Relaxed surfaces of Ce2Ni4Al3 (Cmce)

Miller indices refer to the conventional cell with roughly a = 5.7 Å, b = 15.6 Å, c = 6.6 Å. A slab's termination, or an adsorbate's site, needn't be the most stable one. Unless it was free, the lattice is the bulk crystal's, which may come from another functional.

A (021) slab with C added as an adsorbate (48 Al, 1 C, 32 Ce and 64 Ni atoms), relaxed in RPBE with the first 74 atoms held:
145
Lattice="11.4406 0 0 0 20.6538 0 0 0 25.7696" pbc="T T F"
Al 2.86 18.528 6.809
Al 8.58 18.528 6.809
Ce 0 17.031 7.01
Ce 5.72 17.031 7.01
Ce 2.86 1.113 7.142
Ce 8.58 1.113 7.142
Ni 0 2.11 7.496
Ni 5.72 2.11 7.496
Ce 0 11.534 7.46
Ce 5.72 11.534 7.46
Ce 2.86 6.859 7.587
Ce 8.58 6.859 7.587
Ni 2.86 12.43 7.784
Ni 8.58 12.43 7.784
Al 1.419 4.022 7.865
Al 4.301 4.022 7.865
Al 7.139 4.022 7.865
Al 10.022 4.022 7.865
Al 1.468 14.413 8.161
Al 4.253 14.413 8.161
Al 7.188 14.413 8.161
Al 9.973 14.413 8.161
Ni 2.86 16.482 8.172
Ni 8.58 16.482 8.172
Ni 0 6.019 8.412
Ni 5.72 6.019 8.412
Ni 1.21 8.3 8.633
Ni 4.511 8.3 8.633
Ni 6.93 8.3 8.633
Ni 10.231 8.3 8.633
Ni 1.245 18.56 8.642
Ni 4.475 18.56 8.642
Ni 6.966 18.56 8.642
Ni 10.195 18.56 8.642
Al 0 0.025 8.761
Al 5.72 0.025 8.761
Al 2.86 10.248 8.962
Al 8.58 10.248 8.962
Ni 1.565 1.886 9.389
Ni 4.155 1.886 9.389
Ni 7.286 1.886 9.389
Ni 9.875 1.886 9.389
Ni 1.365 12.259 9.715
Ni 4.356 12.259 9.715
Ni 7.085 12.259 9.715
Ni 10.076 12.259 9.715
Ni 2.86 4.335 9.954
Ni 8.58 4.335 9.954
Ni 0 14.496 10.203
Ni 5.72 14.496 10.203
Al 1.42 16.603 10.168
Al 4.3 16.603 10.168
Al 7.141 16.603 10.168
Al 10.02 16.603 10.168
Al 1.411 6.507 10.429
Al 4.309 6.507 10.429
Al 7.131 6.507 10.429
Al 10.03 6.507 10.429
Ce 2.86 19.677 10.402
Ce 8.58 19.677 10.402
Ce 0 9.667 10.529
Ce 5.72 9.667 10.529
Ni 2.86 8.477 10.756
Ni 8.58 8.477 10.756
Ce 0 3.726 10.882
Ce 5.72 3.726 10.882
Ni 0 18.639 10.96
Ni 5.72 18.639 10.96
Ce 2.86 14.03 11.25
Ce 8.58 14.03 11.25
Al 2.86 2.134 11.468
Al 8.58 2.134 11.468
Al 0 12.518 11.802
Al 5.72 12.518 11.802
Ce 5.728 0.622 11.988
Ce 0 0.638 12.108
Ce 2.809 10.879 12.316
Ni 2.799 16.725 12.267
Ni 8.668 16.659 12.276
Ni 11.425 6.121 12.457
Ni 5.724 6.222 12.549
Ce 8.593 10.987 12.487
Ce 2.852 4.99 12.737
Ce 8.581 4.998 12.738
Al 1.417 8.096 12.847
Ce 0.029 15.59 12.804
Al 9.99 8.131 12.855
Al 4.25 8.159 12.873
Al 7.179 8.19 12.873
Ce 5.744 15.624 13.016
Al 7.159 18.727 13.044
Ni 2.873 0.167 13.065
Ni 8.576 0.154 13.06
Al 4.296 18.752 13.057
Al 1.454 18.677 13.187
Al 9.993 18.653 13.187
Ni 5.685 10.33 13.283
Ni 11.427 10.283 13.327
Ni 4.331 2.403 13.504
Ni 7.11 2.408 13.504
Ni 1.685 2.405 13.646
Ni 9.755 2.403 13.649
Ni 4.202 12.611 13.761
Ni 1.464 12.774 13.822
Ni 6.836 12.77 13.94
Ni 10.365 12.762 13.977
Al 11.431 4.259 14.211
Al 5.718 4.5 14.355
Al 8.621 14.591 14.463
Ni 3.788 16.913 14.548
Ni 7.724 16.908 14.533
Ni 3.872 6.319 14.627
Ni 7.547 6.34 14.622
Ni 1.405 6.312 14.671
Ni 10.014 6.335 14.67
Al 2.847 14.649 14.664
Ni 1.32 16.645 14.724
Ni 10.126 16.619 14.762
Ni 2.737 8.573 14.87
Ni 8.65 8.61 14.894
Ni 5.742 18.831 15.046
Al 1.446 0.245 15.146
Al 4.356 0.262 15.105
Al 7.105 0.278 15.098
Al 10.014 0.263 15.132
Ni 0.004 18.87 15.198
Ni 0.012 2.164 15.409
Al 4.214 10.5 15.355
Al 7.105 10.538 15.373
Al 1.397 10.647 15.403
Ni 5.72 2.287 15.519
Al 10.014 10.644 15.46
C 4.586 15.345 15.459
Ce 5.706 7.657 15.65
Ni 8.533 12.473 15.603
Ce 2.966 3.164 15.832
Ce 8.481 3.171 15.83
Ce 11.436 7.892 15.803
Ni 2.851 12.464 15.831
Ce 0.009 13.673 16.133
Al 5.876 16.685 16.133
Ce 5.484 13.426 16.232
Ce 2.899 18.292 16.287
Ce 8.599 18.356 16.317
Al 0.021 16.923 16.782

A (021) slab with C added as an adsorbate (48 Al, 1 C, 32 Ce and 64 Ni atoms), relaxed in RPBE with the first 74 atoms held:
145
Lattice="11.4406 0 0 0 20.6538 0 0 0 25.7696" pbc="T T F"
Al 2.86 18.528 6.809
Al 8.58 18.528 6.809
Ce 0 17.031 7.01
Ce 5.72 17.031 7.01
Ce 2.86 1.113 7.142
Ce 8.58 1.113 7.142
Ni 0 2.11 7.496
Ni 5.72 2.11 7.496
Ce 0 11.534 7.46
Ce 5.72 11.534 7.46
Ce 2.86 6.859 7.587
Ce 8.58 6.859 7.587
Ni 2.86 12.43 7.784
Ni 8.58 12.43 7.784
Al 1.419 4.022 7.865
Al 4.301 4.022 7.865
Al 7.139 4.022 7.865
Al 10.022 4.022 7.865
Al 1.468 14.413 8.161
Al 4.253 14.413 8.161
Al 7.188 14.413 8.161
Al 9.973 14.413 8.161
Ni 2.86 16.482 8.172
Ni 8.58 16.482 8.172
Ni 0 6.019 8.412
Ni 5.72 6.019 8.412
Ni 1.21 8.3 8.633
Ni 4.511 8.3 8.633
Ni 6.93 8.3 8.633
Ni 10.231 8.3 8.633
Ni 1.245 18.56 8.642
Ni 4.475 18.56 8.642
Ni 6.966 18.56 8.642
Ni 10.195 18.56 8.642
Al 0 0.025 8.761
Al 5.72 0.025 8.761
Al 2.86 10.248 8.962
Al 8.58 10.248 8.962
Ni 1.565 1.886 9.389
Ni 4.155 1.886 9.389
Ni 7.286 1.886 9.389
Ni 9.875 1.886 9.389
Ni 1.365 12.259 9.715
Ni 4.356 12.259 9.715
Ni 7.085 12.259 9.715
Ni 10.076 12.259 9.715
Ni 2.86 4.335 9.954
Ni 8.58 4.335 9.954
Ni 0 14.496 10.203
Ni 5.72 14.496 10.203
Al 1.42 16.603 10.168
Al 4.3 16.603 10.168
Al 7.141 16.603 10.168
Al 10.02 16.603 10.168
Al 1.411 6.507 10.429
Al 4.309 6.507 10.429
Al 7.131 6.507 10.429
Al 10.03 6.507 10.429
Ce 2.86 19.677 10.402
Ce 8.58 19.677 10.402
Ce 0 9.667 10.529
Ce 5.72 9.667 10.529
Ni 2.86 8.477 10.756
Ni 8.58 8.477 10.756
Ce 0 3.726 10.882
Ce 5.72 3.726 10.882
Ni 0 18.639 10.96
Ni 5.72 18.639 10.96
Ce 2.86 14.03 11.25
Ce 8.58 14.03 11.25
Al 2.86 2.134 11.468
Al 8.58 2.134 11.468
Al 0 12.518 11.802
Al 5.72 12.518 11.802
Ce 5.701 0.568 12.03
Ce 0.017 0.706 12.123
Ce 8.581 10.914 12.289
Ce 2.862 10.967 12.339
Ni 2.913 16.652 12.287
Ni 8.527 16.687 12.283
Ni 5.745 6.17 12.462
Ni 11.415 6.151 12.469
Ce 8.584 5.013 12.727
Ce 2.862 5.084 12.798
Ce 5.73 15.574 12.796
Al 7.169 8.142 12.855
Al 9.995 8.143 12.862
Ce 11.431 15.659 12.927
Ni 8.543 0.129 13.048
Al 1.396 8.213 12.993
Al 4.319 8.218 12.992
Ni 2.892 0.137 13.075
Al 4.282 18.633 13.149
Al 1.444 18.709 13.071
Al 10.01 18.749 13.054
Al 7.159 18.651 13.166
Ni 5.797 10.34 13.288
Ni 11.372 10.347 13.28
Ni 7.143 2.322 13.512
Ni 4.298 2.386 13.555
Ni 9.714 2.376 13.638
Ni 1.758 2.432 13.704
Ni 7.174 12.778 13.806
Ni 10.005 12.796 13.822
Ni 1.162 12.727 13.91
Ni 4.602 12.698 13.952
Al 11.365 4.213 14.161
Al 5.814 4.287 14.226
Al 2.906 14.523 14.508
Al 8.558 14.694 14.553
Ni 1.848 16.753 14.559
Ni 9.563 16.885 14.56
Ni 4.598 6.305 14.749
Ni 7.321 6.328 14.664
Ni 9.853 6.327 14.672
Ni 4.335 16.611 14.698
Ni 7.058 16.661 14.721
Ni 1.103 6.268 14.76
Ni 8.567 8.685 14.855
Ni 2.85 8.159 15.018
Al 1.432 0.246 15.138
Al 7.103 0.221 15.117
Al 10.016 0.202 15.108
Ni 0.008 18.818 15.05
Al 4.286 0.291 15.164
Ni 5.684 18.843 15.178
C 2.852 6.232 15.337
Al 1.467 10.398 15.275
Al 4.265 10.42 15.294
Al 9.961 10.701 15.344
Ni 11.42 2.139 15.366
Al 7.168 10.739 15.373
Ni 5.748 2.217 15.547
Ni 2.847 12.349 15.616
Ce 2.919 3.583 15.831
Ce 8.508 3.097 15.852
Ce 6.044 7.924 15.944
Ce 11.118 7.914 15.949
Ni 8.595 12.624 15.856
Ce 0.055 13.403 16.126
Ce 5.729 13.626 16.094
Al 11.418 16.669 16.154
Ce 2.846 18.261 16.25
Ce 8.553 18.263 16.307
Al 5.688 16.864 16.731

A (021) slab (48 Al, 32 Ce and 64 Ni atoms), relaxed in RPBE with the first 74 atoms held:
144
Lattice="11.4406 0 0 0 20.6538 0 0 0 25.7696" pbc="T T F"
Al 2.86 18.528 6.809
Al 8.58 18.528 6.809
Ce 0 17.031 7.01
Ce 5.72 17.031 7.01
Ce 2.86 1.113 7.142
Ce 8.58 1.113 7.142
Ni 0 2.11 7.496
Ni 5.72 2.11 7.496
Ce 0 11.534 7.46
Ce 5.72 11.534 7.46
Ce 2.86 6.859 7.587
Ce 8.58 6.859 7.587
Ni 2.86 12.43 7.784
Ni 8.58 12.43 7.784
Al 1.419 4.022 7.865
Al 4.301 4.022 7.865
Al 7.139 4.022 7.865
Al 10.022 4.022 7.865
Al 1.468 14.413 8.161
Al 4.253 14.413 8.161
Al 7.188 14.413 8.161
Al 9.973 14.413 8.161
Ni 2.86 16.482 8.172
Ni 8.58 16.482 8.172
Ni 0 6.019 8.412
Ni 5.72 6.019 8.412
Ni 1.21 8.3 8.633
Ni 4.511 8.3 8.633
Ni 6.93 8.3 8.633
Ni 10.231 8.3 8.633
Ni 1.245 18.56 8.642
Ni 4.475 18.56 8.642
Ni 6.966 18.56 8.642
Ni 10.195 18.56 8.642
Al 0 0.025 8.761
Al 5.72 0.025 8.761
Al 2.86 10.248 8.962
Al 8.58 10.248 8.962
Ni 1.565 1.886 9.389
Ni 4.155 1.886 9.389
Ni 7.286 1.886 9.389
Ni 9.875 1.886 9.389
Ni 1.365 12.259 9.715
Ni 4.356 12.259 9.715
Ni 7.085 12.259 9.715
Ni 10.076 12.259 9.715
Ni 2.86 4.335 9.954
Ni 8.58 4.335 9.954
Ni 0 14.496 10.203
Ni 5.72 14.496 10.203
Al 1.42 16.603 10.168
Al 4.3 16.603 10.168
Al 7.141 16.603 10.168
Al 10.02 16.603 10.168
Al 1.411 6.507 10.429
Al 4.309 6.507 10.429
Al 7.131 6.507 10.429
Al 10.03 6.507 10.429
Ce 2.86 19.677 10.402
Ce 8.58 19.677 10.402
Ce 0 9.667 10.529
Ce 5.72 9.667 10.529
Ni 2.86 8.477 10.756
Ni 8.58 8.477 10.756
Ce 0 3.726 10.882
Ce 5.72 3.726 10.882
Ni 0 18.639 10.96
Ni 5.72 18.639 10.96
Ce 2.86 14.03 11.25
Ce 8.58 14.03 11.25
Al 2.86 2.134 11.468
Al 8.58 2.134 11.468
Al 0 12.518 11.802
Al 5.72 12.518 11.802
Ce 5.727 0.598 11.997
Ce 11.438 0.661 12.117
Ce 2.818 10.894 12.345
Ni 2.791 16.686 12.293
Ni 8.658 16.657 12.3
Ni 11.432 6.119 12.455
Ni 5.728 6.226 12.55
Ce 8.618 10.974 12.484
Ce 2.857 4.993 12.742
Ce 8.583 5.002 12.747
Al 1.43 8.095 12.838
Al 10.001 8.124 12.849
Ce 0.009 15.595 12.799
Al 4.256 8.165 12.859
Al 7.186 8.195 12.868
Ce 5.726 15.665 12.925
Ni 8.57 0.144 13.063
Ni 2.875 0.152 13.062
Al 4.278 18.715 13.061
Al 7.173 18.699 13.063
Al 1.437 18.687 13.158
Al 10.008 18.672 13.157
Ni 5.692 10.341 13.291
Ni 0.019 10.282 13.36
Ni 4.337 2.404 13.5
Ni 7.102 2.403 13.502
Ni 1.703 2.405 13.655
Ni 9.733 2.403 13.66
Ni 4.282 12.747 13.806
Ni 1.423 12.759 13.833
Ni 6.864 12.781 13.933
Ni 10.319 12.771 13.971
Al 11.435 4.262 14.211
Al 5.72 4.516 14.362
Al 8.633 14.589 14.468
Al 2.825 14.67 14.535
Ni 3.87 6.348 14.626
Ni 7.56 6.367 14.625
Ni 3.883 16.829 14.567
Ni 7.59 16.797 14.57
Ni 1.406 6.334 14.673
Ni 10.029 6.352 14.675
Ni 1.367 16.686 14.717
Ni 10.076 16.66 14.721
Ni 2.755 8.637 14.854
Ni 8.675 8.653 14.877
Ni 5.728 18.819 15.033
Al 1.442 0.243 15.141
Al 10 0.244 15.145
Al 4.351 0.255 15.101
Al 7.096 0.255 15.106
Ni 11.437 18.871 15.178
Ni 0.001 2.154 15.391
Al 4.242 10.58 15.364
Al 7.129 10.57 15.382
Ni 5.721 2.284 15.514
Al 1.451 10.718 15.451
Al 10.036 10.697 15.483
Ce 5.704 7.696 15.633
Ni 8.524 12.513 15.682
Ce 2.973 3.159 15.836
Ce 8.467 3.16 15.839
Ce 0.02 7.942 15.783
Ni 2.919 12.593 15.837
Ce 0.062 13.701 16.126
Ce 5.631 13.434 16.151
Al 5.732 16.687 16.168
Ce 2.89 18.282 16.276
Ce 8.554 18.285 16.277
Al 0.003 16.927 16.738

A (021) slab with O added as an adsorbate (48 Al, 32 Ce, 64 Ni and 1 O atoms), relaxed in RPBE with the first 74 atoms held:
145
Lattice="11.4406 0 0 0 20.6538 0 0 0 25.7696" pbc="T T F"
Al 2.86 18.528 6.809
Al 8.58 18.528 6.809
Ce 0 17.031 7.01
Ce 5.72 17.031 7.01
Ce 2.86 1.113 7.142
Ce 8.58 1.113 7.142
Ni 0 2.11 7.496
Ni 5.72 2.11 7.496
Ce 0 11.534 7.46
Ce 5.72 11.534 7.46
Ce 2.86 6.859 7.587
Ce 8.58 6.859 7.587
Ni 2.86 12.43 7.784
Ni 8.58 12.43 7.784
Al 1.419 4.022 7.865
Al 4.301 4.022 7.865
Al 7.139 4.022 7.865
Al 10.022 4.022 7.865
Al 1.468 14.413 8.161
Al 4.253 14.413 8.161
Al 7.188 14.413 8.161
Al 9.973 14.413 8.161
Ni 2.86 16.482 8.172
Ni 8.58 16.482 8.172
Ni 0 6.019 8.412
Ni 5.72 6.019 8.412
Ni 1.21 8.3 8.633
Ni 4.511 8.3 8.633
Ni 6.93 8.3 8.633
Ni 10.231 8.3 8.633
Ni 1.245 18.56 8.642
Ni 4.475 18.56 8.642
Ni 6.966 18.56 8.642
Ni 10.195 18.56 8.642
Al 0 0.025 8.761
Al 5.72 0.025 8.761
Al 2.86 10.248 8.962
Al 8.58 10.248 8.962
Ni 1.565 1.886 9.389
Ni 4.155 1.886 9.389
Ni 7.286 1.886 9.389
Ni 9.875 1.886 9.389
Ni 1.365 12.259 9.715
Ni 4.356 12.259 9.715
Ni 7.085 12.259 9.715
Ni 10.076 12.259 9.715
Ni 2.86 4.335 9.954
Ni 8.58 4.335 9.954
Ni 0 14.496 10.203
Ni 5.72 14.496 10.203
Al 1.42 16.603 10.168
Al 4.3 16.603 10.168
Al 7.141 16.603 10.168
Al 10.02 16.603 10.168
Al 1.411 6.507 10.429
Al 4.309 6.507 10.429
Al 7.131 6.507 10.429
Al 10.03 6.507 10.429
Ce 2.86 19.677 10.402
Ce 8.58 19.677 10.402
Ce 0 9.667 10.529
Ce 5.72 9.667 10.529
Ni 2.86 8.477 10.756
Ni 8.58 8.477 10.756
Ce 0 3.726 10.882
Ce 5.72 3.726 10.882
Ni 0 18.639 10.96
Ni 5.72 18.639 10.96
Ce 2.86 14.03 11.25
Ce 8.58 14.03 11.25
Al 2.86 2.134 11.468
Al 8.58 2.134 11.468
Al 0 12.518 11.802
Al 5.72 12.518 11.802
Ce 5.715 0.605 11.996
Ce 0.005 0.646 12.094
Ni 2.794 16.682 12.306
Ni 8.649 16.652 12.299
Ce 2.82 10.889 12.354
Ni 11.429 6.12 12.457
Ce 8.616 10.98 12.512
Ni 5.734 6.221 12.553
Ce 2.863 4.993 12.747
Ce 8.583 4.982 12.777
Al 1.429 8.096 12.834
Al 9.997 8.124 12.845
Ce 11.438 15.606 12.806
Al 4.257 8.159 12.852
Al 7.187 8.195 12.859
Ce 5.754 15.684 12.937
Ni 8.583 0.146 13.001
Ni 2.871 0.157 13.081
Al 4.269 18.717 13.062
Al 7.172 18.709 13.059
Al 1.438 18.687 13.157
Al 9.993 18.661 13.164
Ni 5.691 10.34 13.302
Ni 0.015 10.284 13.367
Ni 4.316 2.414 13.49
Ni 7.129 2.384 13.528
Ni 1.701 2.413 13.64
Ni 9.766 2.385 13.648
Ni 1.431 12.77 13.824
Ni 4.274 12.754 13.799
Ni 6.849 12.809 13.94
Ni 10.331 12.797 13.975
Al 11.437 4.286 14.225
Al 5.739 4.525 14.381
Al 8.622 14.621 14.457
Al 2.831 14.685 14.517
Ni 3.877 6.36 14.63
Ni 7.563 6.402 14.618
Ni 3.915 16.827 14.581
Ni 7.644 16.867 14.596
Ni 1.417 6.346 14.67
Ni 10.027 6.38 14.68
Ni 1.38 16.692 14.72
Ni 10.09 16.664 14.739
Ni 2.758 8.656 14.845
Ni 8.677 8.694 14.871
Al 7.015 0.241 15.019
Ni 5.718 18.818 15.029
Al 10.085 0.239 15.078
Al 1.45 0.243 15.178
Al 4.316 0.258 15.151
Ni 0.001 18.863 15.172
Ni 0.025 2.178 15.385
Al 4.239 10.6 15.376
Al 7.12 10.602 15.402
Ni 5.693 2.295 15.49
Al 1.45 10.738 15.455
Al 10.044 10.727 15.498
Ce 5.705 7.724 15.627
Ni 8.525 12.537 15.662
Ce 2.953 3.175 15.844
Ce 0.021 7.962 15.776
Ni 2.915 12.615 15.837
Ce 8.481 2.889 15.93
Ce 5.604 13.463 16.15
Ce 0.078 13.733 16.123
O 8.525 0.194 16.19
Al 5.782 16.706 16.176
Ce 2.895 18.258 16.287
Ce 8.547 18.464 16.352
Al 11.437 16.954 16.746

A (021) slab with O added as an adsorbate (48 Al, 32 Ce, 64 Ni and 1 O atoms), relaxed in RPBE with the first 74 atoms held:
145
Lattice="11.4406 0 0 0 20.6538 0 0 0 25.7696" pbc="T T F"
Al 2.86 18.528 6.809
Al 8.58 18.528 6.809
Ce 0 17.031 7.01
Ce 5.72 17.031 7.01
Ce 2.86 1.113 7.142
Ce 8.58 1.113 7.142
Ni 0 2.11 7.496
Ni 5.72 2.11 7.496
Ce 0 11.534 7.46
Ce 5.72 11.534 7.46
Ce 2.86 6.859 7.587
Ce 8.58 6.859 7.587
Ni 2.86 12.43 7.784
Ni 8.58 12.43 7.784
Al 1.419 4.022 7.865
Al 4.301 4.022 7.865
Al 7.139 4.022 7.865
Al 10.022 4.022 7.865
Al 1.468 14.413 8.161
Al 4.253 14.413 8.161
Al 7.188 14.413 8.161
Al 9.973 14.413 8.161
Ni 2.86 16.482 8.172
Ni 8.58 16.482 8.172
Ni 0 6.019 8.412
Ni 5.72 6.019 8.412
Ni 1.21 8.3 8.633
Ni 4.511 8.3 8.633
Ni 6.93 8.3 8.633
Ni 10.231 8.3 8.633
Ni 1.245 18.56 8.642
Ni 4.475 18.56 8.642
Ni 6.966 18.56 8.642
Ni 10.195 18.56 8.642
Al 0 0.025 8.761
Al 5.72 0.025 8.761
Al 2.86 10.248 8.962
Al 8.58 10.248 8.962
Ni 1.565 1.886 9.389
Ni 4.155 1.886 9.389
Ni 7.286 1.886 9.389
Ni 9.875 1.886 9.389
Ni 1.365 12.259 9.715
Ni 4.356 12.259 9.715
Ni 7.085 12.259 9.715
Ni 10.076 12.259 9.715
Ni 2.86 4.335 9.954
Ni 8.58 4.335 9.954
Ni 0 14.496 10.203
Ni 5.72 14.496 10.203
Al 1.42 16.603 10.168
Al 4.3 16.603 10.168
Al 7.141 16.603 10.168
Al 10.02 16.603 10.168
Al 1.411 6.507 10.429
Al 4.309 6.507 10.429
Al 7.131 6.507 10.429
Al 10.03 6.507 10.429
Ce 2.86 19.677 10.402
Ce 8.58 19.677 10.402
Ce 0 9.667 10.529
Ce 5.72 9.667 10.529
Ni 2.86 8.477 10.756
Ni 8.58 8.477 10.756
Ce 0 3.726 10.882
Ce 5.72 3.726 10.882
Ni 0 18.639 10.96
Ni 5.72 18.639 10.96
Ce 2.86 14.03 11.25
Ce 8.58 14.03 11.25
Al 2.86 2.134 11.468
Al 8.58 2.134 11.468
Al 0 12.518 11.802
Al 5.72 12.518 11.802
Ce 5.725 0.594 12.001
Ce 11.437 0.679 12.137
Ni 2.791 16.678 12.305
Ni 8.655 16.652 12.306
Ni 11.432 6.102 12.445
Ce 2.813 10.881 12.376
Ni 5.728 6.227 12.549
Ce 8.623 10.959 12.521
Ce 2.861 4.997 12.746
Ce 8.577 5.007 12.752
Al 1.423 8.078 12.823
Al 10.009 8.108 12.834
Ce 0.004 15.598 12.799
Al 4.262 8.169 12.869
Al 7.179 8.197 12.88
Ce 5.725 15.679 12.922
Ni 8.566 0.145 13.063
Ni 2.877 0.151 13.063
Al 4.272 18.709 13.064
Al 7.174 18.698 13.063
Ni 5.695 10.363 13.242
Al 1.432 18.692 13.153
Al 10.007 18.676 13.154
Ni 0.022 10.262 13.383
Ni 4.351 2.409 13.496
Ni 7.087 2.408 13.496
Ni 1.738 2.408 13.671
Ni 9.697 2.407 13.676
Ni 4.292 12.722 13.833
Ni 1.408 12.763 13.828
Ni 6.825 12.739 13.984
Ni 10.327 12.778 13.965
Al 11.435 4.252 14.197
Al 5.718 4.538 14.372
Al 8.616 14.593 14.463
Al 2.817 14.674 14.515
Ni 3.842 6.352 14.609
Ni 7.587 6.363 14.61
Ni 3.898 16.82 14.584
Ni 7.581 16.8 14.58
Ni 1.386 6.331 14.675
Ni 10.05 6.351 14.677
Ni 1.372 16.696 14.711
Ni 10.072 16.664 14.716
Ni 2.712 8.652 14.82
Ni 8.716 8.653 14.847
Ni 5.728 18.847 15.027
Al 1.449 0.247 15.149
Al 4.347 0.271 15.109
Al 7.098 0.272 15.113
Al 9.991 0.251 15.152
Ni 11.435 18.881 15.176
Ni 0.001 2.149 15.363
Al 4.192 10.585 15.394
Al 7.194 10.564 15.407
Ni 5.721 2.303 15.516
Al 1.427 10.733 15.488
Al 10.054 10.703 15.521
Ce 5.698 7.763 15.679
Ni 8.542 12.518 15.665
Ce 2.981 3.177 15.843
Ce 8.456 3.179 15.846
Ce 0.02 7.949 15.792
Ni 2.902 12.604 15.829
Ce 5.608 13.584 16.138
Ce 0.053 13.715 16.127
Al 5.738 16.751 16.199
Ce 2.889 18.288 16.274
Ce 8.563 18.295 16.275
O 5.691 9.967 16.353
Al 0.005 16.935 16.731

A (021) slab with H added as an adsorbate (48 Al, 32 Ce, 1 H and 64 Ni atoms), relaxed in RPBE with the first 74 atoms held:
145
Lattice="11.4406 0 0 0 20.6538 0 0 0 25.7696" pbc="T T F"
Al 2.86 18.528 6.809
Al 8.58 18.528 6.809
Ce 0 17.031 7.01
Ce 5.72 17.031 7.01
Ce 2.86 1.113 7.142
Ce 8.58 1.113 7.142
Ni 0 2.11 7.496
Ni 5.72 2.11 7.496
Ce 0 11.534 7.46
Ce 5.72 11.534 7.46
Ce 2.86 6.859 7.587
Ce 8.58 6.859 7.587
Ni 2.86 12.43 7.784
Ni 8.58 12.43 7.784
Al 1.419 4.022 7.865
Al 4.301 4.022 7.865
Al 7.139 4.022 7.865
Al 10.022 4.022 7.865
Al 1.468 14.413 8.161
Al 4.253 14.413 8.161
Al 7.188 14.413 8.161
Al 9.973 14.413 8.161
Ni 2.86 16.482 8.172
Ni 8.58 16.482 8.172
Ni 0 6.019 8.412
Ni 5.72 6.019 8.412
Ni 1.21 8.3 8.633
Ni 4.511 8.3 8.633
Ni 6.93 8.3 8.633
Ni 10.231 8.3 8.633
Ni 1.245 18.56 8.642
Ni 4.475 18.56 8.642
Ni 6.966 18.56 8.642
Ni 10.195 18.56 8.642
Al 0 0.025 8.761
Al 5.72 0.025 8.761
Al 2.86 10.248 8.962
Al 8.58 10.248 8.962
Ni 1.565 1.886 9.389
Ni 4.155 1.886 9.389
Ni 7.286 1.886 9.389
Ni 9.875 1.886 9.389
Ni 1.365 12.259 9.715
Ni 4.356 12.259 9.715
Ni 7.085 12.259 9.715
Ni 10.076 12.259 9.715
Ni 2.86 4.335 9.954
Ni 8.58 4.335 9.954
Ni 0 14.496 10.203
Ni 5.72 14.496 10.203
Al 1.42 16.603 10.168
Al 4.3 16.603 10.168
Al 7.141 16.603 10.168
Al 10.02 16.603 10.168
Al 1.411 6.507 10.429
Al 4.309 6.507 10.429
Al 7.131 6.507 10.429
Al 10.03 6.507 10.429
Ce 2.86 19.677 10.402
Ce 8.58 19.677 10.402
Ce 0 9.667 10.529
Ce 5.72 9.667 10.529
Ni 2.86 8.477 10.756
Ni 8.58 8.477 10.756
Ce 0 3.726 10.882
Ce 5.72 3.726 10.882
Ni 0 18.639 10.96
Ni 5.72 18.639 10.96
Ce 2.86 14.03 11.25
Ce 8.58 14.03 11.25
Al 2.86 2.134 11.468
Al 8.58 2.134 11.468
Al 0 12.518 11.802
Al 5.72 12.518 11.802
Ce 11.435 0.598 11.999
Ce 5.721 0.667 12.125
Ni 2.925 16.672 12.309
Ni 8.501 16.656 12.301
Ce 2.897 10.879 12.356
Ni 5.732 6.12 12.456
Ni 11.425 6.225 12.546
Ce 8.544 11.01 12.621
Ce 2.862 4.994 12.743
Ce 8.576 5.006 12.75
Al 4.294 8.093 12.836
Al 7.168 8.128 12.848
Al 1.464 8.152 12.85
Ce 5.717 15.599 12.801
Al 9.971 8.2 12.858
Ce 11.417 15.669 12.929
Ni 2.843 0.15 13.063
Ni 8.589 0.149 13.064
Al 1.442 18.71 13.063
Al 9.983 18.701 13.061
Al 4.284 18.684 13.157
Al 7.155 18.671 13.161
Ni 0.03 10.326 13.294
Ni 5.711 10.274 13.35
Ni 1.374 2.406 13.494
Ni 10.059 2.414 13.502
Ni 4 2.411 13.664
Ni 7.436 2.413 13.664
Ni 1.495 12.719 13.793
Ni 4.247 12.745 13.789
Ni 6.749 12.805 14.019
Ni 10.392 12.81 13.983
Al 5.724 4.269 14.214
Al 11.429 4.529 14.368
Al 8.522 14.583 14.464
Al 2.886 14.695 14.466
Ni 1.843 6.343 14.624
Ni 9.587 6.402 14.623
Ni 1.809 16.83 14.586
Ni 9.545 16.811 14.578
Ni 4.307 6.337 14.671
Ni 7.128 6.369 14.681
Ni 4.345 16.688 14.725
Ni 7.073 16.655 14.735
Ni 2.953 8.631 14.844
Ni 8.49 8.732 14.871
Ni 11.422 18.831 15.031
Al 4.27 0.247 15.145
Al 1.365 0.262 15.103
Al 7.159 0.255 15.145
Al 10.06 0.269 15.107
Ni 5.722 18.882 15.177
Ni 5.714 2.158 15.377
Al 1.494 10.598 15.36
Al 10.1 10.611 15.445
Al 4.256 10.716 15.405
Ni 11.439 2.296 15.513
Al 7.053 10.733 15.536
Ce 0.017 7.723 15.622
Ni 8.627 12.484 15.588
Ce 2.73 3.168 15.839
Ce 8.689 3.17 15.844
Ce 5.697 7.952 15.778
Ni 2.839 12.666 15.874
Ce 0.221 13.497 16.174
Ce 5.505 13.744 16.174
Al 11.4 16.712 16.185
Ce 2.819 18.285 16.277
Ce 8.598 18.312 16.287
Al 5.708 16.956 16.748
H 3.132 13.274 17.265
